Relaxed structures from a DFT study of O on As's site at the coherent twin boundary on (111) in InAs (F-43m)

They can include metastable forms and reference structures, such as a clean host or a free molecule. Learned potentials proposed many of the starting structures, and made any amorphous part.

A guest at one site (As119In120O, charge +1), relaxed in r2SCAN:
240
Lattice="12.9594 -7.4821 0 0 14.9643 0 0 0 35.287" pbc="T T T"
In 0.004 14.829 0.299
O 0.002 14.51 2.483
As 6.482 -3.729 2.628
As 10.747 -3.713 2.613
As 4.183 -0.006 2.633
As 8.586 0.028 2.635
As 2.215 3.768 2.613
As 6.481 3.754 2.628
As 10.837 3.753 2.612
As 0.002 7.462 2.635
As 4.377 7.509 2.636
As 8.781 7.476 2.632
As 2.126 11.235 2.612
In 11.082 6.284 3.364
In 1.881 13.767 3.363
In 6.401 -1.232 3.517
In 10.759 -1.197 3.528
In 4.344 2.477 3.534
In 8.651 2.537 3.517
In 2.204 6.284 3.527
In 6.563 6.25 3.517
In 0.002 9.952 3.509
In 4.311 10.018 3.517
In 8.619 9.959 3.534
In 0.001 2.923 3.664
As 2.083 -1.194 6.038
As 10.877 6.288 6.039
As 8.629 -4.957 6.164
As 6.464 -1.21 6.153
As 10.789 -1.22 6.165
As 0 2.508 6.216
As 4.331 2.525 6.164
As 8.654 2.525 6.152
As 2.171 6.262 6.164
As 6.497 6.272 6.153
As 0.001 10.005 6.152
As 4.306 10.007 6.152
In 4.269 -2.441 6.974
In 2.192 1.251 7.044
In 8.691 5.041 6.975
In 10.768 8.733 7.044
In 8.623 -2.462 7.053
In 6.492 1.283 7.052
In 10.809 1.279 7.052
In 0.001 5.047 7.07
In 4.337 5.02 7.052
In 2.152 8.761 7.053
In 6.469 8.765 7.052
In 0 12.498 7.059
As 4.296 -2.458 9.642
As 8.661 5.024 9.642
As 10.797 -6.219 9.69
As 8.63 -2.472 9.699
As 2.161 1.263 9.69
As 6.486 1.275 9.697
As 10.8 1.268 9.699
As -0.001 5.011 9.712
As 4.328 5.011 9.699
As 2.158 8.75 9.699
As 6.472 8.757 9.698
As -0.001 12.49 9.702
In 8.635 -4.968 10.579
In 2.157 -1.228 10.589
In 6.459 -1.226 10.564
In 10.789 -1.224 10.587
In -0.001 2.509 10.576
In 4.322 2.514 10.579
In 8.646 2.535 10.566
In 12.958 2.511 10.587
In 2.168 6.258 10.587
In 6.498 6.256 10.564
In 10.8 6.254 10.588
In 4.311 10.017 10.566
As 8.64 -4.974 13.221
As 2.16 -1.233 13.227
As 6.473 -1.234 13.208
As 10.798 -1.232 13.226
As -0.001 2.508 13.218
As 4.319 2.508 13.22
As 8.639 2.517 13.21
As 2.16 6.25 13.226
As 6.486 6.248 13.209
As 10.798 6.249 13.227
As -0.001 9.992 13.227
As 4.319 9.999 13.21
In 6.479 -3.725 14.104
In 10.798 -3.729 14.107
In -0.001 0.014 14.108
In 4.32 0.014 14.108
In 8.632 0.018 14.094
In 2.159 3.753 14.107
In 6.479 3.757 14.104
In 10.797 3.754 14.111
In -0.001 7.497 14.11
In 4.325 7.5 14.093
In 8.638 7.496 14.109
In 2.16 11.236 14.111
As 6.48 -3.735 16.749
As 8.637 0.007 16.741
As 6.479 3.747 16.749
As 4.322 7.489 16.741
As 10.8 -3.736 16.751
As 0 0.006 16.752
As 4.321 0.005 16.752
As 2.16 3.746 16.751
As 10.799 3.746 16.754
As 0 7.488 16.754
As 8.639 7.488 16.752
As 2.161 11.228 16.754
In 10.799 -6.231 17.635
In 4.321 -2.49 17.635
In 8.639 -2.487 17.631
In 10.796 1.25 17.635
In 2.16 1.251 17.635
In 6.48 1.252 17.635
In 0 4.992 17.635
In 4.32 4.995 17.631
In 8.638 4.992 17.636
In 2.163 8.732 17.635
In 6.478 8.734 17.635
In 0 12.474 17.635
As 8.641 -2.497 20.279
As 2.161 1.242 20.281
As 6.482 1.242 20.282
As 10.799 1.241 20.282
As 0.001 4.983 20.281
As 4.321 4.985 20.279
As 8.641 4.984 20.282
As 2.163 8.724 20.282
As 6.48 8.724 20.282
As 10.801 8.724 20.281
As 0.001 12.466 20.281
As 4.321 12.466 20.282
In 6.48 -1.254 21.165
In 10.801 -1.254 21.165
In 0.001 2.488 21.162
In 4.321 2.489 21.16
In 8.64 2.49 21.167
In 2.161 6.228 21.165
In 6.481 6.228 21.166
In 10.8 6.229 21.163
In 0.001 9.97 21.16
In 4.322 9.972 21.167
In 8.64 9.972 21.16
In 2.161 13.712 21.163
As 6.481 -1.263 23.814
As 10.803 -1.262 23.812
As 0.003 2.48 23.81
As 4.321 2.48 23.808
As 8.64 2.484 23.814
As 2.162 6.22 23.812
As 6.483 6.219 23.814
As 10.802 6.222 23.811
As 0.003 9.965 23.808
As 4.325 9.966 23.815
As 8.644 9.962 23.808
As 2.163 13.704 23.811
In 10.802 -3.759 24.698
In 4.321 -0.014 24.697
In 8.641 -0.014 24.691
In 2.162 3.723 24.698
In 6.475 3.723 24.704
In 10.803 3.728 24.698
In 0.002 7.472 24.695
In 4.323 7.468 24.691
In 8.643 7.469 24.697
In 2.162 11.21 24.697
In 6.489 11.206 24.704
In 0.002 14.95 24.694
As 8.643 -0.018 27.348
As 4.325 7.464 27.348
As 10.807 -3.765 27.358
As 4.324 -0.022 27.358
As 2.161 3.717 27.359
As 6.467 3.712 27.366
As 10.802 3.725 27.358
As 0.004 7.472 27.354
As 8.644 7.46 27.358
As 2.166 11.207 27.358
As 6.502 11.194 27.366
As 0.004 14.944 27.354
In 6.488 -1.271 28.227
In 10.805 -1.265 28.219
In 0.005 2.468 28.24
In 8.64 2.475 28.226
In 2.164 6.217 28.219
In 6.481 6.211 28.226
In 10.805 6.219 28.236
In 0.005 9.966 28.241
In 4.329 9.958 28.226
In 2.164 13.701 28.237
In 4.307 2.463 28.261
In 8.662 9.945 28.261
As 6.488 -1.275 30.875
As 10.802 -1.27 30.866
As 4.287 2.447 30.922
As 0.005 2.467 30.897
As 8.637 2.47 30.875
As 2.166 6.212 30.866
As 6.48 6.207 30.875
As 10.803 6.211 30.891
As 8.681 9.93 30.922
As 0.005 9.969 30.895
As 4.332 9.953 30.875
As 2.165 13.693 30.891
In 8.649 -2.523 31.749
In 6.478 1.22 31.749
In 10.801 1.223 31.739
In 0.005 4.972 31.738
In 4.32 4.959 31.749
In 2.169 8.705 31.739
In 6.491 8.702 31.749
In 2.122 1.196 31.833
In 8.639 4.962 31.755
In 10.847 8.679 31.832
In 4.33 12.444 31.755
In 0.005 12.468 31.779
As 8.646 -2.527 34.4
As 6.484 1.223 34.398
As 10.795 1.207 34.388
As 0.003 4.98 34.388
As 4.321 4.956 34.399
As 8.646 4.973 34.402
As 2.172 8.69 34.388
As 6.483 8.705 34.398
As 0.003 12.439 34.444
As 4.32 12.456 34.402
As 2.091 1.175 34.521
As 10.876 8.657 34.521
In 10.818 -3.767 35.245
In 2.149 3.715 35.245
In 4.326 -0.009 35.281
In 8.64 -0.031 35.276
In 6.49 3.719 35.267
In 10.797 3.693 35.26
In 0.004 7.471 35.274
In 4.328 7.452 35.277
In 8.641 7.472 35.28
In 2.17 11.176 35.26
In 6.477 11.201 35.268

A guest at one site (As119In120O, charge +1), relaxed in r2SCAN:
240
Lattice="12.9594 -7.4821 0 0 14.9643 0 0 0 35.287" pbc="T T T"
As 10.793 -3.737 2.638
As 4.325 -0.003 2.632
As 8.649 -0.003 2.633
As 2.161 3.746 2.632
As 6.488 3.745 2.638
As 10.793 3.735 2.633
As -0.001 7.491 2.633
As 4.322 7.491 2.633
As 8.631 7.479 2.633
As 12.956 7.48 2.632
As 2.161 11.215 2.638
As 6.487 11.217 2.633
In 12.955 -4.985 3.486
In 6.491 -1.253 3.497
In 10.81 -1.244 3.523
In 4.326 2.497 3.486
In 8.639 2.484 3.523
In 12.953 2.5 3.523
In 2.161 6.247 3.497
In 6.471 6.238 3.523
In 10.79 6.229 3.497
In 4.328 9.983 3.523
In 8.642 9.967 3.523
In 2.161 13.711 3.486
As 6.505 -1.261 6.144
As 10.776 6.221 6.144
As 2.161 6.263 6.144
As 12.913 -4.961 6.167
As 10.813 -1.247 6.173
As 4.368 2.521 6.167
As 8.634 2.483 6.173
As 12.953 2.505 6.173
As 6.467 6.235 6.173
As 4.327 9.987 6.173
As 8.647 9.965 6.173
As 2.161 13.663 6.167
In 2.161 1.247 6.658
In 4.365 -2.488 7.07
In 8.66 -2.505 7.054
In 6.498 1.206 7.07
In 10.801 1.247 7.068
In 0.028 5.024 7.07
In 4.294 5.024 7.07
In 8.621 4.977 7.054
In 12.916 4.994 7.07
In 6.481 8.729 7.068
In 10.784 8.688 7.07
In 2.161 8.752 7.054
As 10.934 -6.246 9.714
As 8.66 -2.505 9.705
As 4.262 -2.373 9.714
As 6.346 1.237 9.714
As 10.8 1.248 9.72
As 0.076 4.878 9.714
As 4.244 4.877 9.714
As 8.62 4.977 9.704
As 6.481 8.729 9.72
As 2.16 8.752 9.705
As 0.058 12.592 9.714
O 2.16 1.247 10.137
In 8.707 -5.011 10.581
In 6.495 -1.256 10.589
In 10.853 -1.293 10.581
In 2.16 -0.923 10.578
In 0.281 2.332 10.578
In 4.039 2.332 10.578
In 8.573 2.471 10.581
In 6.427 6.189 10.581
In 10.784 6.226 10.589
In 2.16 6.252 10.589
In 0.014 10.046 10.581
In 4.307 10.045 10.581
As 2.16 -1.196 13.212
As 6.479 -1.246 13.229
As 10.814 -1.25 13.218
As 0.045 2.469 13.212
As 4.276 2.469 13.211
As 8.63 2.484 13.218
As 12.956 2.508 13.218
As 2.16 6.234 13.229
As 6.466 6.232 13.218
As 10.801 6.236 13.229
As 4.325 9.99 13.218
As 8.65 9.966 13.218
In 10.82 -3.753 14.07
In 6.491 -3.739 14.106
In 4.324 -0.002 14.144
In 8.644 -0.01 14.106
In 2.16 3.746 14.144
In 6.46 3.73 14.07
In 10.789 3.743 14.106
In 0.007 7.491 14.106
In 4.313 7.491 14.106
In 8.636 7.472 14.106
In 12.956 7.48 14.143
In 2.16 11.247 14.07
As 6.486 -3.744 16.746
As 10.813 -3.749 16.721
As 8.645 -0.004 16.746
As 6.466 3.733 16.721
As 10.794 3.738 16.746
As 0.001 7.489 16.746
As 4.319 7.489 16.746
As 8.634 7.479 16.746
As 2.16 11.239 16.721
As 4.323 -0.002 16.774
As 2.16 3.745 16.774
As 12.956 7.48 16.774
In 8.652 -2.501 17.619
In 12.953 -2.488 17.634
In 2.16 1.247 17.645
In 6.488 1.249 17.634
In 10.799 1.247 17.634
In 4.325 4.994 17.634
In 8.627 4.981 17.619
In 12.957 4.98 17.634
In 2.16 8.743 17.619
In 6.479 8.729 17.634
In 10.791 8.731 17.634
In 4.322 12.462 17.634
As 10.796 -6.234 20.275
As 8.644 -2.497 20.265
As 12.956 -2.492 20.275
As 2.16 1.247 20.284
As 6.482 1.248 20.275
As 10.799 1.247 20.276
As 4.322 4.99 20.275
As 8.634 4.985 20.264
As 2.16 8.735 20.265
As 6.479 8.729 20.276
As 0 12.467 20.275
As 4.32 12.467 20.275
In 6.483 -1.25 21.148
In 2.159 6.239 21.148
In 10.795 6.233 21.148
In 8.637 -4.987 21.158
In 12.956 -4.987 21.157
In 10.797 -1.247 21.158
In 4.321 2.495 21.157
In 8.641 2.495 21.158
In 6.481 6.235 21.158
In 0 9.974 21.158
In 4.319 9.974 21.158
In 2.159 13.714 21.157
As 8.638 -4.988 23.801
As 12.958 -4.988 23.8
As 6.48 -1.248 23.793
As 10.798 -1.247 23.801
As 4.32 2.494 23.8
As 8.64 2.494 23.801
As 2.159 6.236 23.793
As 6.48 6.235 23.801
As 10.798 6.234 23.793
As 0 9.975 23.801
As 4.319 9.975 23.801
As 2.159 13.716 23.8
In 6.478 -3.741 24.685
In 10.798 -3.741 24.686
In 4.32 -0.002 24.683
In 8.637 -0.001 24.685
In 2.159 3.742 24.683
In 6.479 3.741 24.686
In 10.799 3.741 24.685
In 0 7.48 24.685
In 4.318 7.48 24.685
In 8.64 7.481 24.685
In 12.957 7.481 24.683
In 2.159 11.222 24.686
As 6.479 -3.741 27.34
As 10.799 -3.742 27.34
As -0.001 -0.001 27.339
As 4.32 -0.001 27.339
As 8.639 -0.001 27.34
As 2.16 3.741 27.339
As 6.479 3.74 27.34
As 10.799 3.741 27.34
As 0 7.481 27.34
As 4.319 7.481 27.34
As 8.64 7.481 27.34
As 2.16 11.223 27.34
In 8.64 -4.988 28.217
In 2.16 -1.247 28.217
In 6.48 -1.247 28.219
In 10.8 -1.247 28.217
In 0 2.494 28.217
In 4.32 2.494 28.217
In 8.64 2.494 28.217
In 2.16 6.235 28.219
In 6.48 6.235 28.217
In 10.8 6.235 28.219
In 0 9.976 28.217
In 4.32 9.976 28.217
As 8.64 -4.989 30.865
As 2.16 -1.248 30.865
As 6.48 -1.248 30.867
As 10.799 -1.248 30.865
As 0 2.494 30.865
As 4.32 2.494 30.865
As 8.639 2.494 30.865
As 2.16 6.235 30.867
As 6.479 6.234 30.865
As 10.799 6.234 30.867
As 0 9.976 30.865
As 4.319 9.976 30.865
In 10.799 -6.235 31.743
In 4.32 -2.495 31.743
In 8.641 -2.495 31.742
In 2.16 1.247 31.74
In 6.48 1.247 31.743
In 10.8 1.247 31.739
In 0 4.988 31.743
In 4.32 4.988 31.743
In 8.639 4.987 31.742
In 2.16 8.73 31.742
In 6.48 8.729 31.739
In 0 12.47 31.743
As 4.322 -2.496 34.394
As 8.641 -2.495 34.394
As 2.16 1.247 34.391
As 6.482 1.246 34.394
As 10.8 1.247 34.388
As 0 4.99 34.394
As 4.321 4.99 34.394
As 8.639 4.987 34.394
As 2.16 8.73 34.394
As 6.48 8.729 34.388
As 10.798 8.728 34.394
As -0.001 12.468 34.394
In 10.801 -3.742 35.269
In 0 0 35.263
In 4.321 0 35.263
In 8.644 0 35.269
In 2.161 3.741 35.263
In 6.48 3.74 35.269
In 10.798 3.738 35.269
In -0.001 7.486 35.269
In 4.322 7.486 35.269
In 8.636 7.482 35.269
In 2.161 11.224 35.269
In 6.483 11.22 35.269

A guest at one site (As119In120O, charge +1), relaxed in r2SCAN:
240
Lattice="12.9594 -7.4821 0 0 14.9643 0 0 0 35.287" pbc="T T T"
In 10.801 -3.755 0.013
In 4.306 -0.001 0.012
In 2.152 3.729 0.012
In 6.448 3.723 0.035
In 12.951 7.477 0
In 2.149 11.232 0.013
As 8.634 -0.011 2.641
As 12.949 -0.007 2.637
As 10.779 3.728 2.632
As 4.308 7.482 2.641
As 8.618 7.471 2.632
As 6.469 11.217 2.637
As 10.809 -3.764 2.671
As 4.303 -0.006 2.671
As 2.146 3.729 2.671
As 6.423 3.708 2.7
As 12.945 7.473 2.655
As 2.145 11.242 2.671
In 6.475 -1.256 3.515
In 10.794 -1.259 3.516
In 8.621 2.484 3.515
In 12.944 2.488 3.508
In 2.15 6.235 3.516
In 6.462 6.224 3.515
In 10.776 6.221 3.5
In 4.307 9.977 3.516
In 8.627 9.965 3.508
In 2.141 -1.225 3.571
In 0.01 2.466 3.572
In 4.257 2.458 3.624
As 10.776 6.221 6.142
As 12.948 -5.012 6.247
As 6.478 -1.25 6.163
As 10.795 -1.261 6.165
As 8.624 2.486 6.164
As 12.936 2.473 6.154
As 2.157 6.234 6.163
As 6.466 6.225 6.164
As 4.306 9.978 6.165
As 8.61 9.966 6.154
As 2.134 13.719 6.246
As 4.195 2.421 6.321
In 4.324 -2.495 7.049
In 8.635 -2.506 7.04
In 10.783 1.231 7.046
In 6.457 1.251 7.021
In 0.001 4.993 7.049
In 4.312 4.966 7.021
In 8.627 4.98 7.041
In 12.918 4.959 7.034
In 2.147 8.731 7.04
In 6.457 8.723 7.046
In 10.754 8.707 7.034
In 2.023 1.168 7.354
O 1.733 1 9.53
As 8.656 -2.489 9.696
As 4.251 -2.366 9.696
As 6.538 1.205 9.684
As 10.854 1.211 9.701
As 0.077 4.864 9.696
As 8.617 4.974 9.7
As 12.937 5.022 9.681
As 4.312 5.059 9.684
As 2.172 8.74 9.696
As 10.818 8.693 9.681
As 6.476 8.794 9.701
In 2.053 -0.987 10.416
In 0.172 2.271 10.416
In 8.68 -4.977 10.585
In 6.483 -1.281 10.611
In 10.86 -1.312 10.578
In 8.706 2.479 10.594
In 10.767 6.216 10.588
In 2.132 6.255 10.611
In 6.501 6.299 10.594
In 0.03 10.005 10.585
In 4.295 10.061 10.578
In 4.713 2.721 10.726
As 2.17 -1.152 13.095
As 0.087 2.454 13.095
As 8.676 -4.983 13.221
As 6.517 -1.243 13.24
As 10.845 -1.245 13.215
As 8.673 2.499 13.232
As 10.823 6.248 13.228
As 2.182 6.265 13.24
As 6.501 6.261 13.232
As 0.023 10.005 13.221
As 4.344 10.014 13.215
As 4.339 2.505 13.278
In 10.876 -3.76 14.035
In 2.182 11.299 14.035
In 6.517 -3.738 14.118
In 0.028 0.016 14.112
In 4.341 -0.023 14.098
In 8.683 0.001 14.112
In 2.151 3.77 14.098
In 6.535 3.773 14.132
In 10.826 3.762 14.12
In 0.022 7.513 14.118
In 4.343 7.519 14.112
In 8.671 7.494 14.12
As 10.849 -3.744 16.694
As 0.02 0.011 16.747
As 4.335 0.011 16.737
As 8.669 0.004 16.75
As 2.177 3.748 16.737
As 4.338 7.505 16.75
As 2.182 11.267 16.694
As 6.506 -3.733 16.755
As 6.501 3.753 16.764
As 10.821 3.752 16.758
As 0.02 7.501 16.754
As 8.66 7.494 16.759
In 10.822 -6.219 17.632
In 4.34 -2.483 17.628
In 8.685 -2.5 17.61
In 6.502 1.247 17.627
In 2.177 1.257 17.633
In 10.819 1.26 17.645
In 0.02 5 17.628
In 4.331 5.007 17.627
In 8.666 5.003 17.647
In 6.501 8.74 17.644
In 2.178 8.771 17.61
In 0.025 12.481 17.632
As 10.817 -6.225 20.274
As 4.335 -2.485 20.271
As 8.665 -2.493 20.258
As 2.176 1.256 20.274
As 6.494 1.253 20.27
As 10.815 1.255 20.284
As 0.015 4.996 20.27
As 4.332 4.997 20.27
As 8.654 4.996 20.286
As 6.494 8.738 20.284
As 2.174 8.75 20.258
As 0.018 12.48 20.274
In 6.502 -1.245 21.147
In 2.173 6.253 21.147
In 8.656 -4.98 21.162
In 2.176 -1.238 21.161
In 10.814 -1.242 21.161
In 0.016 2.503 21.161
In 4.335 2.502 21.158
In 8.652 2.499 21.164
In 6.49 6.243 21.164
In 10.817 6.245 21.16
In 0.015 9.986 21.162
In 4.332 9.986 21.161
As 8.648 -4.984 23.805
As 2.169 -1.241 23.804
As 6.491 -1.245 23.794
As 10.808 -1.244 23.804
As 0.009 2.498 23.804
As 4.328 2.499 23.801
As 8.646 2.497 23.806
As 2.168 6.243 23.794
As 6.485 6.239 23.806
As 10.809 6.24 23.803
As 0.008 9.981 23.805
As 4.327 9.982 23.804
In 6.487 -3.736 24.692
In 10.808 -3.738 24.693
In 0.007 0.004 24.695
In 4.331 0.003 24.689
In 8.646 0.001 24.693
In 2.168 3.749 24.689
In 6.486 3.744 24.694
In 10.805 3.745 24.693
In 0.008 7.485 24.692
In 4.324 7.487 24.693
In 8.646 7.485 24.692
In 2.167 11.228 24.693
As 6.481 -3.739 27.347
As 10.802 -3.742 27.347
As 4.324 0 27.346
As 8.641 -0.001 27.348
As 2.162 3.744 27.346
As 6.48 3.741 27.348
As 10.799 3.742 27.348
As 0.002 7.483 27.347
As 4.32 7.484 27.348
As 8.64 7.482 27.348
As 2.161 11.226 27.347
As -0.001 -0.001 27.351
In 8.641 -4.988 28.227
In 2.162 -1.245 28.228
In 6.482 -1.247 28.234
In 10.802 -1.248 28.228
In 0.003 2.495 28.228
In 4.32 2.494 28.228
In 8.639 2.494 28.229
In 2.161 6.237 28.234
In 6.479 6.235 28.229
In 10.798 6.234 28.235
In 0.001 9.977 28.227
In 4.32 9.979 28.228
As 12.955 -4.992 30.876
As 6.477 -1.251 30.883
As 10.798 -1.253 30.875
As 4.314 2.491 30.877
As 8.632 2.489 30.877
As 12.954 2.493 30.874
As 2.155 6.235 30.883
As 6.471 6.231 30.877
As 10.787 6.228 30.884
As 4.314 9.978 30.875
As 8.636 9.972 30.874
As 2.154 13.716 30.876
In 10.794 1.242 31.75
In 6.473 8.727 31.75
In 8.64 -2.5 31.759
In 12.957 -2.5 31.76
In 2.155 1.244 31.757
In 6.472 1.244 31.762
In 4.313 4.983 31.762
In 8.624 4.979 31.765
In 12.954 4.986 31.756
In 2.155 8.732 31.759
In 10.795 8.725 31.756
In 4.313 12.471 31.76
As 8.642 -2.507 34.411
As 12.955 -2.504 34.412
As 2.15 1.241 34.409
As 6.467 1.239 34.415
As 10.791 1.239 34.397
As 4.307 4.981 34.415
As 8.609 4.97 34.419
As 12.947 4.984 34.407
As 2.15 8.737 34.411
As 6.468 8.725 34.397
As 10.79 8.72 34.407
As 4.309 12.471 34.412
In 8.633 -0.009 35.278
In 12.952 -0.005 35.275
In 10.784 3.733 35.272
In 4.309 7.481 35.278
In 8.625 7.472 35.272
In 6.472 11.219 35.275

A guest at one site (As119In120O, charge +1), relaxed in r2SCAN:
240
Lattice="12.9594 -7.4821 0 0 14.9643 0 0 0 35.287" pbc="T T T"
In 10.817 -3.751 0.027
In 0.005 0.002 0.009
In 4.317 0.002 0.009
In 2.161 3.736 0.009
In 6.464 3.731 0.027
In 2.161 11.242 0.027
As 6.49 -3.747 2.64
As 8.65 -0.006 2.64
As 10.793 3.735 2.64
As 0.002 7.491 2.64
As 4.322 7.491 2.64
As 8.633 7.477 2.64
As 10.833 -3.76 2.689
As 0.002 -0.001 2.669
As 4.322 -0.001 2.669
As 2.162 3.74 2.669
As 6.45 3.722 2.69
As 2.162 11.259 2.69
In 6.493 -1.254 3.51
In 10.811 -1.25 3.522
In 8.636 2.486 3.522
In 2.162 6.247 3.511
In 6.473 6.232 3.522
In 10.79 6.228 3.51
In 0 9.984 3.522
In 4.325 9.984 3.522
In 8.648 9.969 3.522
In 2.162 -1.204 3.593
In 0.039 2.472 3.592
In 4.284 2.472 3.593
As 6.497 -1.257 6.154
As 10.81 -1.246 6.171
As 8.641 2.485 6.17
As 12.957 2.498 6.171
As 6.475 6.236 6.17
As 10.788 6.226 6.154
As 2.162 6.25 6.154
As 4.329 9.98 6.171
As 8.645 9.967 6.171
As 2.163 -1.204 6.282
As 0.042 2.47 6.281
As 4.284 2.471 6.282
In 4.344 -2.494 7.049
In 8.654 -2.502 7.044
In 6.492 1.227 7.05
In 0.015 5.004 7.05
In 4.311 5.005 7.05
In 8.631 4.98 7.044
In 12.941 4.989 7.05
In 2.163 8.741 7.044
In 10.794 8.709 7.049
In 10.803 1.246 7.06
In 6.483 8.728 7.06
In 2.163 1.245 7.341
As 10.902 -6.263 9.697
As 8.665 -2.508 9.699
As 4.297 -2.399 9.697
O 2.163 1.245 9.702
As 6.385 1.22 9.697
As 10.804 1.245 9.714
As 0.075 4.914 9.697
As 4.252 4.914 9.697
As 8.622 4.973 9.698
As 6.484 8.726 9.714
As 2.164 8.753 9.699
As 0.031 12.567 9.697
In 2.164 -0.989 10.48
In 0.23 2.361 10.48
In 4.098 2.362 10.48
In 8.698 -5.008 10.582
In 6.508 -1.263 10.595
In 10.845 -1.287 10.582
In 8.59 2.474 10.583
In 6.441 6.195 10.583
In 10.778 6.219 10.595
In 2.163 6.261 10.595
In 0.015 10.03 10.582
In 4.313 10.029 10.582
As 2.164 -1.173 13.139
As 0.07 2.454 13.139
As 4.258 2.455 13.139
As 6.488 -1.251 13.231
As 10.821 -1.252 13.218
As 8.632 2.478 13.218
As 12.957 2.509 13.218
As 2.164 6.239 13.231
As 6.466 6.23 13.218
As 10.799 6.231 13.231
As 4.33 9.991 13.218
As 8.655 9.961 13.218
In 10.841 -3.765 14.04
In 6.446 3.718 14.041
In 2.164 11.265 14.041
In 6.498 -3.743 14.11
In 4.325 -0.003 14.113
In 8.651 -0.015 14.11
In 2.164 3.741 14.112
In 10.789 3.739 14.11
In 0.011 7.493 14.11
In 4.316 7.493 14.11
In 8.636 7.468 14.11
In 0.002 14.961 14.112
As 10.827 -3.757 16.698
As 6.49 -3.746 16.748
As 0.004 -0.001 16.747
As 4.322 -0.001 16.748
As 8.649 -0.007 16.748
As 2.163 3.738 16.747
As 6.458 3.725 16.698
As 10.795 3.736 16.748
As 0.004 7.489 16.748
As 4.322 7.489 16.748
As 8.636 7.475 16.748
As 2.163 11.25 16.698
In 8.665 -2.509 17.611
In 2.163 1.245 17.635
In 6.486 1.245 17.625
In 10.802 1.245 17.639
In 0.002 4.989 17.625
In 4.324 4.989 17.625
In 8.62 4.973 17.611
In 6.482 8.727 17.639
In 10.799 8.727 17.625
In 2.163 8.753 17.611
In 0.001 12.466 17.625
In 4.324 12.466 17.625
As 10.801 -6.236 20.268
As 8.651 -2.501 20.258
As 2.162 1.245 20.276
As 6.482 1.246 20.268
As 10.801 1.245 20.28
As 0.001 4.986 20.268
As 4.322 4.986 20.268
As 8.631 4.981 20.258
As 2.162 8.739 20.259
As 6.481 8.727 20.28
As 0.002 12.468 20.268
As 4.321 12.468 20.268
In 6.487 -1.253 21.144
In 2.161 6.241 21.144
In 10.794 6.23 21.144
In 8.642 -4.99 21.159
In 10.802 -1.25 21.159
In 0 2.493 21.158
In 4.322 2.492 21.158
In 8.639 2.492 21.159
In 6.48 6.232 21.159
In 0.002 9.976 21.159
In 4.32 9.976 21.16
In 2.161 13.715 21.158
As 8.641 -4.99 23.803
As 2.16 -1.248 23.802
As 6.482 -1.25 23.792
As 10.801 -1.249 23.803
As 0.001 2.492 23.802
As 4.32 2.492 23.802
As 8.639 2.492 23.803
As 2.16 6.236 23.792
As 6.479 6.233 23.803
As 10.798 6.232 23.792
As 0.001 9.976 23.803
As 4.32 9.976 23.803
In 6.48 -3.741 24.691
In 10.8 -3.743 24.692
In 4.323 -0.003 24.688
In 8.639 -0.003 24.69
In 2.16 3.743 24.688
In 6.479 3.739 24.692
In 10.799 3.741 24.691
In 0.002 7.48 24.69
In 4.318 7.48 24.691
In 8.64 7.479 24.69
In 12.956 7.479 24.688
In 2.16 11.222 24.692
As 6.481 -3.741 27.347
As 10.801 -3.742 27.347
As 4.323 -0.002 27.346
As 8.64 -0.002 27.347
As 2.16 3.744 27.346
As 6.479 3.74 27.347
As 10.799 3.741 27.347
As 0.002 7.482 27.347
As 4.319 7.482 27.347
As 8.64 7.48 27.347
As 12.957 7.48 27.346
As 2.16 11.224 27.347
In 8.642 -4.989 28.228
In 2.16 -1.246 28.228
In 6.482 -1.248 28.235
In 10.801 -1.248 28.228
In 0.002 2.493 28.228
In 4.319 2.493 28.227
In 8.639 2.493 28.228
In 2.16 6.237 28.235
In 6.479 6.234 28.228
In 10.798 6.234 28.235
In 0.001 9.977 28.228
In 4.32 9.977 28.228
As 8.643 -4.99 30.876
As 2.16 -1.246 30.877
As 6.484 -1.25 30.886
As 10.803 -1.249 30.876
As 0.001 2.493 30.877
As 4.319 2.493 30.877
As 8.637 2.492 30.876
As 2.16 6.24 30.886
As 6.477 6.233 30.876
As 10.795 6.232 30.886
As 0 9.979 30.876
As 4.32 9.979 30.876
In 10.8 1.247 31.75
In 6.48 8.729 31.75
In 10.802 -6.235 31.761
In 4.319 -2.492 31.762
In 8.648 -2.499 31.764
In 2.16 1.247 31.758
In 6.478 1.247 31.762
In 0.002 4.986 31.762
In 4.319 4.986 31.761
In 8.632 4.984 31.764
In 2.16 8.738 31.764
In 0.001 12.472 31.761
As 10.803 -6.238 34.415
As 4.322 -2.491 34.415
As 8.657 -2.504 34.417
As 2.161 1.247 34.411
As 6.478 1.244 34.415
As 10.8 1.247 34.398
As 0.004 4.987 34.415
As 4.317 4.987 34.415
As 8.624 4.978 34.417
As 2.161 8.748 34.417
As 6.48 8.729 34.398
As 0 12.473 34.415
In 6.486 -3.743 35.278
In 8.645 -0.004 35.278
In 10.795 3.739 35.278
In 0.002 7.487 35.278
In 4.32 7.487 35.278
In 8.637 7.478 35.278
